Relaxed structures: amorphous Sn45In29Zn18Ga8 oxide

A learned potential made each cell by melting and quenching, and DFT then relaxed it at 0 K.

A cell of the glass, with its volume free (Ga3In11O62Sn17Zn7), relaxed in r2SCAN+rVV10:
100
Lattice="10.7964 0 0 0 10.7964 0 0 0 10.7964" pbc="T T T"
O 10.579 4.342 0.113
O 7.963 9.428 0.084
O 8.807 2.129 0.181
O 10.744 10.691 0.197
Sn 1.829 3.863 0.341
O 2.64 0.284 0.85
O 6.17 1.095 0.814
O 4.32 6.17 0.771
O 1.497 5.894 0.914
O 2.67 8.333 0.875
O 3.683 3.208 0.981
O 5.461 8.926 0.973
Sn 10.121 6.02 1.128
O 8.099 5.708 1.321
Sn 6.135 6.93 1.525
O 10.357 7.995 1.489
In 9.955 1.235 1.658
Sn 5.702 2.975 1.666
Sn 6.946 10.175 1.703
O 1.145 2.874 2.06
Sn 2.95 6.697 2.127
Sn 2.159 9.658 2.27
In 2.883 1.78 2.407
O 8.823 10.441 2.42
O 5.922 4.937 2.503
O 7.472 2.909 2.785
O 7.188 8.28 2.808
Ga 7.889 4.714 2.941
O 0.635 10.747 2.898
O 10.01 5.099 3.006
O 4.708 7.202 3.147
Zn 9.276 8.675 3.057
O 4.638 2.321 3.37
O 2.641 5.151 3.43
O 2.067 8.006 3.405
O 3.429 10.727 3.395
O 6.593 0.322 3.49
O 9.738 1.991 3.628
In 0.783 3.957 3.879
In 4.565 5.325 4.271
O 7.82 5.925 4.313
O 10.26 7.781 4.394
Zn 5.995 8.27 4.441
Sn 7.844 1.788 4.504
Sn 4.93 0.574 4.599
Sn 0.016 0.595 4.676
O 1.31 2.184 4.865
Ga 9.57 6.174 4.882
O 5.631 4.031 5.347
In 1.497 7.36 5.278
O 8.351 3.555 5.48
O 0.427 5.316 5.522
O 9.045 0.431 5.651
O 5.591 6.812 5.686
O 5.495 9.715 5.652
O 6.33 1.529 5.82
O 1.226 10.504 5.949
In 7.044 5.273 6.253
O 2.908 5.935 6.289
O 3.873 0.893 6.361
O 3.038 8.498 6.528
O 8.777 6.352 6.687
In 1.875 1.591 6.858
In 4.993 2.953 6.95
O 2.957 3.319 6.882
O 0.382 8.081 6.883
Zn 9.212 3.167 7.036
Sn 4.355 7.073 7.249
Sn 1.685 4.707 7.411
Zn 8.655 10.68 7.508
Sn 5.138 10.542 7.584
O 0.308 3.168 7.656
Sn 1.681 9.383 7.708
O 5.421 5.194 7.856
Sn 9.92 7.109 8.086
O 5.472 8.505 8.233
O 8.864 1.676 8.336
O 1.077 0.373 8.402
O 0.626 5.889 8.55
O 9.056 8.933 8.49
O 6.938 10.57 8.508
O 5.261 1.732 8.552
O 8.661 4.297 8.752
O 3.434 10.131 8.83
O 3.501 7.007 9.11
Zn 7.133 8.592 9.301
O 2.688 4.486 9.413
O 0.901 8.576 9.49
Sn 9.984 2.939 9.556
In 7.036 1.654 9.708
In 4.712 5.077 9.837
Zn 1.74 6.82 9.903
Zn 7.69 5.209 10.118
O 9.477 6.917 10.079
Ga 1.531 0.478 10.185
O 1.042 2.268 10.19
In 4.186 8.702 10.18
O 6.487 6.757 10.259
Sn 9.884 8.968 10.525
O 6.25 3.726 10.601

A cell of the glass, with its volume free (Ga3In11O62Sn17Zn7), relaxed in r2SCAN+rVV10:
100
Lattice="10.8317 0 0 0 10.8317 0 0 0 10.8317" pbc="T T T"
O 0.148 8.289 0.095
O 9.679 3.506 0.156
In 6.777 5.287 0.284
Sn 8.956 7.928 0.361
O 5.283 6.73 0.553
O 9.042 9.959 0.8
O 5.249 3.916 0.871
O 2.157 5.813 0.895
O 5.39 9.616 0.878
In 3.233 10.116 1.125
O 1.313 0.2 1.2
In 7.153 0.001 1.317
O 9.821 6.47 1.743
In 3.873 5.03 1.824
O 7.549 7.356 1.8
Ga 9.425 3.579 1.917
O 7.772 4.529 2.061
Zn 1.766 1.722 2.275
Sn 0.84 6.146 2.297
In 5.644 8.023 2.388
O 5.99 1.42 2.484
O 1.308 8.054 2.738
O 8.766 2.095 2.773
O 2.494 3.496 2.832
O 10.722 4.377 2.995
O 3.912 9.245 3.092
Sn 8.357 6.117 3.231
O 4.271 6.61 3.231
O 6.732 9.694 3.177
O 3.13 0.826 3.639
Sn 6.859 2.861 3.591
O 5.293 4.17 3.564
O 9.603 10.244 3.758
In 5.117 0.078 3.884
Zn 10.731 8.762 3.942
O 0.682 1.793 3.981
Zn 3.891 2.842 4.074
O 1.794 5.877 4.13
Sn 2.807 7.831 4.114
Sn 9.647 1.228 4.434
O 9.549 7.187 4.435
O 8.129 4.249 4.525
O 6.941 6.881 4.534
Sn 1.195 3.93 4.575
Zn 7.835 9.879 4.697
Zn 5.36 5.73 4.797
O 7.68 1.216 4.956
O 5.316 1.989 5.056
O 1.528 9.173 5.105
Sn 2.032 0.44 5.295
O 2.479 2.633 5.594
O 4.03 7.621 5.717
O 5.848 10.259 5.831
O 10.68 4.802 5.9
O 9.902 2.309 6.096
Sn 8.316 7.321 6.125
O 8.795 9.351 6.273
Sn 8.847 3.975 6.418
O 0.447 0.242 6.496
O 5.001 4.944 6.501
Sn 6.356 1.292 6.649
O 3.269 10.483 6.746
O 2.288 4.99 6.831
O 7.129 3.094 7.049
Sn 4.854 8.917 7.001
O 7.854 5.599 7.116
O 10.106 7.312 7.129
In 3.55 3.376 7.342
Zn 3.629 6.284 7.296
O 6.807 8.183 7.266
Sn 0.675 5.952 7.429
In 0.551 9.135 7.405
In 0.202 1.834 7.898
Ga 6.249 4.579 7.902
O 1.851 7.536 7.928
O 7.682 0.642 8.032
O 4.835 1.678 7.976
Sn 7.989 9.534 8.242
O 2.178 2.111 8.333
O 9.717 3.641 8.319
O 4.691 7.355 8.403
Sn 3.266 0.409 8.722
O 4.913 9.929 8.761
O 4.645 4.187 8.934
O 9.835 9.419 8.886
O 1.516 10.272 9.078
O 0.549 5.648 9.392
O 7.177 4.012 9.51
In 8.396 2.24 9.562
O 10.187 1.177 9.669
Ga 9.764 4.903 9.793
O 7.268 8.674 9.963
Sn 5.123 8.322 10.106
In 5.177 2.515 10.208
O 8.531 6.226 10.183
Zn 1.718 7.261 10.16
Sn 0.029 10.313 10.542
O 3.729 0.985 10.619
O 6.918 1.419 10.677
O 3.159 8.494 10.68

A cell of the glass, with its volume free (Ga3In11O62Sn17Zn7), relaxed in r2SCAN+rVV10:
100
Lattice="10.8205 0 0 0 10.8205 0 0 0 10.8205" pbc="T T T"
O 3.157 10.737 0.338
Zn 10.174 0.387 0.431
O 7.299 3.999 0.468
O 3.882 7.523 0.542
O 2.04 5.138 0.587
O 6.148 1.102 0.741
O 3.836 2.604 0.867
In 8.769 5.47 0.935
Sn 2.312 8.918 1.002
Sn 5.861 7.707 1.073
O 10 7.117 1.322
Zn 2.411 1.54 1.354
O 0.39 9.739 1.386
In 5.504 3.563 1.532
Ga 9.318 8.896 1.562
O 7.52 8.487 1.994
Zn 6.786 10.542 2.106
O 1.562 7.431 2.208
O 5.118 9.324 2.169
O 8.848 10.777 2.22
Sn 2.589 5.748 2.331
O 1.015 1.535 2.532
O 5.82 6.555 2.825
O 3.973 4.481 2.855
O 2.648 9.706 2.969
O 8.821 5.693 3.102
O 0.909 4.992 3.227
O 9.221 2.809 3.341
Sn 10.736 6.76 3.316
In 0.764 10.492 3.305
Zn 0.354 3.106 3.367
O 6.462 3.727 3.405
O 9.627 8.432 3.65
In 7.63 7.383 3.83
Sn 4.235 8.736 3.829
O 6.449 0.458 3.988
O 3.338 6.936 4.027
In 8.642 0.944 4.136
Sn 8.306 4.214 4.42
Sn 5.098 5.173 4.368
Zn 5.925 2.204 4.655
O 6.11 8.427 4.87
O 10.401 10.772 4.933
O 6.957 5.61 5.205
O 0.756 7.396 5.154
O 0.494 2.503 5.267
O 4.614 3.41 5.35
O 9.887 5.101 5.481
O 4.105 9.871 5.5
O 7.735 2.716 5.634
Ga 2.494 6.758 5.834
In 10.079 8.879 5.87
Sn 6.152 10.224 5.87
O 2.264 4.959 6.002
O 4.605 6.25 5.996
O 8.482 7.471 5.966
O 8.031 0.087 6.123
Sn 0.65 4.034 6.465
In 0.331 0.962 6.738
O 5.664 1.216 6.684
Sn 6.254 6.978 6.828
O 2.535 0.833 6.861
In 3.886 2.421 6.935
Ga 2.907 9.776 7.011
O 0.907 9.711 7.06
Sn 9.396 6.129 7.228
O 2.924 7.911 7.245
Sn 7.576 1.772 7.427
O 6.342 8.904 7.505
O 9.513 1.701 7.926
O 1.169 2.678 7.95
O 10.06 4.341 7.875
O 9.17 9.173 7.865
O 7.605 5.947 8.017
O 10.754 6.964 8.367
O 5.287 6.462 8.597
O 3.813 10.224 8.696
O 6.952 3.204 8.762
O 2.379 5.217 8.885
O 6.93 0.487 9.016
O 3.931 2.324 9.012
In 0.075 8.985 9.032
Sn 7.656 9.407 9.092
In 2.269 0.936 9.179
In 3.386 7.048 9.159
Sn 10.487 2.983 9.422
Sn 6.482 5.059 9.547
O 0.474 0.114 9.569
Zn 0.756 5.999 10.013
O 1.665 8.036 10.094
Sn 5.037 0.129 10.161
Sn 3.059 3.847 10.222
O 6.071 9.183 10.383
Zn 7.51 2.122 10.517
O 1.462 2.526 10.476
O 10.171 4.719 10.455
O 9.11 9.39 10.512
O 9.376 2.005 10.74
O 4.831 4.784 10.652
O 7.161 6.587 10.773

A cell of the glass, with its volume free (Ga3In11O61Sn17Zn6), relaxed in r2SCAN+rVV10:
98
Lattice="10.7609 0 0 0 10.7609 0 0 0 10.7609" pbc="T T T"
Zn 0.345 0.97 0.052
O 2.141 8.523 0.126
Zn 8.385 2.073 0.168
O 10.643 7.034 0.292
O 3.293 3.759 0.834
Sn 6.209 10.025 0.81
O 4.349 9.286 0.945
O 10.288 10.126 0.915
O 6.662 5.677 1.018
O 1.001 2.037 1.443
In 4.585 2.169 1.393
Sn 1.447 3.95 1.63
Sn 4.699 5.365 1.624
Sn 2.965 8.146 1.87
O 8.459 2.555 1.982
Ga 10.683 6.735 2.085
O 7.327 9.126 2.155
O 5.715 0.632 2.425
O 10.582 4.908 2.357
O 3.01 6.233 2.459
O 5.126 3.742 2.737
Sn 7.306 7.141 2.689
O 9.241 7.623 2.659
O 1.088 8.038 2.68
In 9.46 9.703 2.738
O 5.327 6.995 2.781
O 3.29 1.575 3.096
Zn 7.316 1.426 3.191
Zn 1.274 1.308 3.272
Sn 9.17 3.762 3.481
O 2.169 4.054 3.529
O 7.996 5.424 3.559
O 3.381 9.032 3.722
O 0.334 10.493 3.978
O 8.388 0.072 4.133
O 10.651 2.494 4.119
Sn 4.346 0.221 4.207
Sn 3.914 3.398 4.385
O 7.71 2.772 4.507
In 4.123 6.963 4.518
O 7.32 7.693 4.721
In 1.302 8.728 4.666
O 5.17 2.027 5.159
O 9.925 4.804 5.209
O 4.648 5.062 5.207
In 1.198 4.741 5.344
O 10.175 7.75 5.27
O 5.667 10.003 5.259
In 9.9 1.027 5.415
O 2.106 6.679 5.385
Zn 7.587 9.501 5.384
O 2.758 0.377 5.452
Sn 8.519 6.251 5.462
O 2.589 3.278 5.965
Sn 6.837 2.925 6.295
O 7.137 5.007 6.376
O 4.677 7.446 6.458
O 1.415 9.086 6.748
O 9.216 10.198 6.66
O 8.726 2.266 6.839
Sn 2.46 1.566 7.036
Ga 5.212 5.507 7.029
O 0.494 1.726 7.096
Sn 10.266 8.504 7.146
In 5.006 9.488 7.136
O 8.773 7.108 7.289
In 2.547 7.381 7.439
O 5.427 3.633 7.606
O 6.967 9.232 7.727
O 6.537 1.307 7.752
O 3.43 5.582 7.908
O 3.933 0.427 7.952
O 0.073 4.679 8.04
Sn 9.968 2.937 8.218
In 8.179 0.157 8.477
O 0.622 7.372 8.606
O 6.162 6.208 8.701
O 3.847 8.6 8.674
O 3.029 2.605 8.794
Sn 5.043 2.052 8.881
Sn 7.691 7.705 8.869
O 9.349 9.042 9.077
O 9.729 1.399 9.495
O 8.366 3.475 9.504
Ga 10.542 5.841 9.545
O 1.209 10.538 9.506
In 2.881 4.558 9.573
O 8.636 6.135 9.783
Zn 4.88 7.446 9.817
In 3.192 10.153 9.904
Sn 7.046 4.845 9.984
O 6.501 8.405 10.332
Sn 0.259 8.853 10.297
O 5.69 3.333 10.4
O 7.373 0.459 10.493
O 4.631 0.828 10.529
O 0.987 4.635 10.513
O 3.966 6.086 10.684

A cell of the glass, with its volume free (Ga3In11O62Sn17Zn7), relaxed in r2SCAN+rVV10:
100
Lattice="10.8765 0 0 0 10.8765 0 0 0 10.8765" pbc="T T T"
Zn 5.826 1.295 0.102
O 4.676 3.937 0.446
O 10.027 4.851 0.359
In 5.686 5.894 0.433
O 5.911 8.023 0.598
In 8.565 3.398 0.67
O 10.228 2.032 0.909
O 10.702 10.035 0.888
O 2.048 3.909 1.134
O 0.517 7.284 1.099
O 2.467 1.175 1.159
O 7.44 5.193 1.209
O 7.79 10.846 1.332
Sn 1.978 5.972 1.399
In 9.301 6.558 1.384
O 2.983 9.33 1.729
O 4.004 6.343 1.853
O 5.167 1.553 1.953
Zn 1.097 8.946 2.001
Sn 1.003 2.248 2.099
Sn 4.654 8.28 2.153
In 4.143 3.351 2.423
Ga 9.514 10.443 2.375
O 7.79 2.712 2.525
Zn 3.691 0.2 2.557
O 9.089 8.628 2.624
Sn 6.883 0.847 2.932
O 5.498 9.947 2.978
O 0.386 0.51 3.079
O 10.687 3.428 3.238
Zn 7.494 4.605 3.151
O 1.528 5.733 3.311
O 8.825 6.025 3.381
O 6.221 7.156 3.407
O 2.415 2.835 3.564
O 8.715 0.491 3.782
O 5.506 4.317 3.756
O 0.876 8.639 3.963
Zn 9.29 2.315 4.083
Sn 8.103 7.749 4.086
O 3.768 7.832 4.133
O 3.307 10.744 4.535
O 6.054 1.298 4.649
Sn 1.029 4.046 4.724
Sn 5.007 6.146 4.69
Sn 1.884 7.11 4.811
In 1.203 10.51 4.753
In 5.16 9.484 5.024
O 8.006 3.734 5.073
O 7.302 9.325 5.084
O 3.171 5.462 5.231
Sn 6.171 3.041 5.547
O 0.384 5.802 5.549
O 10.403 2.824 5.821
O 4.289 2.673 6.026
O 8.839 7.496 5.954
O 5.478 7.556 6.087
O 5.606 4.952 6.344
O 1.373 0.576 6.535
In 3.444 0.875 6.455
O 1.849 3.477 6.504
O 1.524 7.865 6.668
O 5.112 10.505 6.779
Sn 8.917 3.606 6.919
Sn 3.599 4.322 6.929
Sn 8.175 9.298 6.945
O 8.254 0.36 7.049
Sn 10.476 6.94 7.058
O 7.071 2.863 7.439
In 0.685 2.104 7.782
O 9.487 5.261 7.808
O 3.674 6.026 7.909
O 9.884 8.728 7.884
Sn 5.55 6.939 7.962
O 6.835 8.586 8.335
O 9.568 2.455 8.499
O 3.425 0.488 8.572
Ga 8.105 1.158 8.712
O 4.195 3.391 8.678
In 2.377 7.451 8.722
Sn 5.039 10.12 8.722
O 4.298 8.291 8.841
O 0.408 6.749 8.945
Zn 6.151 3.686 9.01
O 1.318 3.714 9.105
O 6.221 5.635 9.284
O 6.624 0.145 9.478
Zn 10.686 4.924 9.467
O 0.979 0.947 9.591
O 9.096 10.675 9.714
In 10.53 8.61 9.935
O 1.697 9.098 9.868
Sn 2.978 4.003 10.142
O 7.252 2.497 10.158
O 2.72 5.99 10.394
Sn 2.56 10.834 10.373
Ga 10.391 0.655 10.624
O 8.79 7.81 10.673
In 7.46 9.368 10.719
O 4.522 10.57 10.738

A cell of the glass, with its volume free (Ga3In11O62Sn17Zn7), relaxed in r2SCAN+rVV10:
100
Lattice="10.8651 0 0 0 10.8651 0 0 0 10.8651" pbc="T T T"
O 1.401 0.598 0.283
Sn 3.38 7.699 0.571
O 6.057 3.571 0.796
Sn 5.122 10.535 0.797
Sn 7.746 4.635 0.967
O 6.825 0.709 1.073
O 5.374 8.456 1.204
O 0.667 3.194 1.315
O 3.468 3.286 1.298
O 10.615 8.414 1.252
Zn 0.242 10.403 1.366
Zn 2.185 1.815 1.537
O 1.435 6.477 1.485
O 9.169 10.762 1.534
O 8.686 2.904 1.641
O 4.142 6.181 1.644
O 9.392 5.486 1.832
Zn 8.729 8.763 1.824
In 2.48 4.872 2.157
O 2.549 8.745 2.175
Ga 5.714 7.033 2.433
Sn 8.045 1.264 2.632
O 6.648 5.402 2.642
Zn 5.342 3.837 2.688
O 4.531 10.827 2.791
In 10.246 3.66 2.924
Sn 0.833 7.876 2.888
O 7.474 7.97 3
O 0.341 9.872 3.349
O 1.805 1.593 3.434
O 6.399 2.356 3.384
In 8.454 6.141 3.694
O 1.157 4.472 3.814
O 9.647 1.621 3.858
O 3.797 4.351 3.878
In 3.469 9.224 3.946
O 10.382 6.984 4.132
O 4.907 7.577 4.075
O 7.282 10.823 4.163
Sn 5.449 0.961 4.408
O 8.966 4.277 4.444
Sn 0.397 0.587 4.598
O 2.123 7.311 4.576
Sn 2.279 3.062 4.78
In 6.651 8.649 4.894
O 3.807 1.75 5.392
In 3.882 5.881 5.389
O 7.383 6.718 5.375
O 4.844 10.046 5.4
O 2.083 10.31 5.439
O 0.63 2.335 5.746
Sn 0.595 6.679 5.837
In 8 0.422 6.237
In 9.637 3.593 6.197
O 10.248 0.059 6.308
O 6.154 1.512 6.296
O 5.446 4.502 6.324
O 7.829 9.282 6.431
O 2.904 3.969 6.465
Ga 3.547 10.837 6.541
O 10.573 8.221 6.675
O 0.105 5.027 6.778
O 4.859 7.078 6.871
Sn 6.634 5.964 6.995
Zn 1.018 9.541 6.961
O 2.24 6.449 7.146
Sn 4.64 2.842 7.216
O 8.816 2.059 7.362
O 8.116 4.715 7.536
Ga 8.969 8.481 7.791
O 3.14 9.472 7.844
O 3.472 1.193 7.939
Sn 10.31 0.913 8.238
In 1.643 4.427 8.17
O 7.381 7.377 8.216
Sn 3.438 7.566 8.285
O 8.927 10.254 8.583
O 0.954 10.552 8.613
O 0.537 2.575 8.733
Zn 7.71 3.107 8.667
O 5.876 2.752 8.859
O 3.558 3.896 8.947
O 9.885 7.282 8.998
Zn 8.65 5.857 9.17
Sn 2.656 0.134 9.576
O 4.622 7.11 9.78
O 0.591 4.932 9.93
O 2.075 7.543 9.865
O 6.198 10.145 9.898
O 9.408 1.42 10.048
O 8.771 4.034 10.069
In 6.509 7.965 10.1
Sn 4.607 3.136 10.449
Sn 10.532 3.175 10.488
Sn 8.12 10.711 10.484
O 7.228 6.069 10.595
In 0.191 6.908 10.622
O 4.076 1.206 10.688
O 3.561 9.614 10.687
O 8.264 8.762 10.848
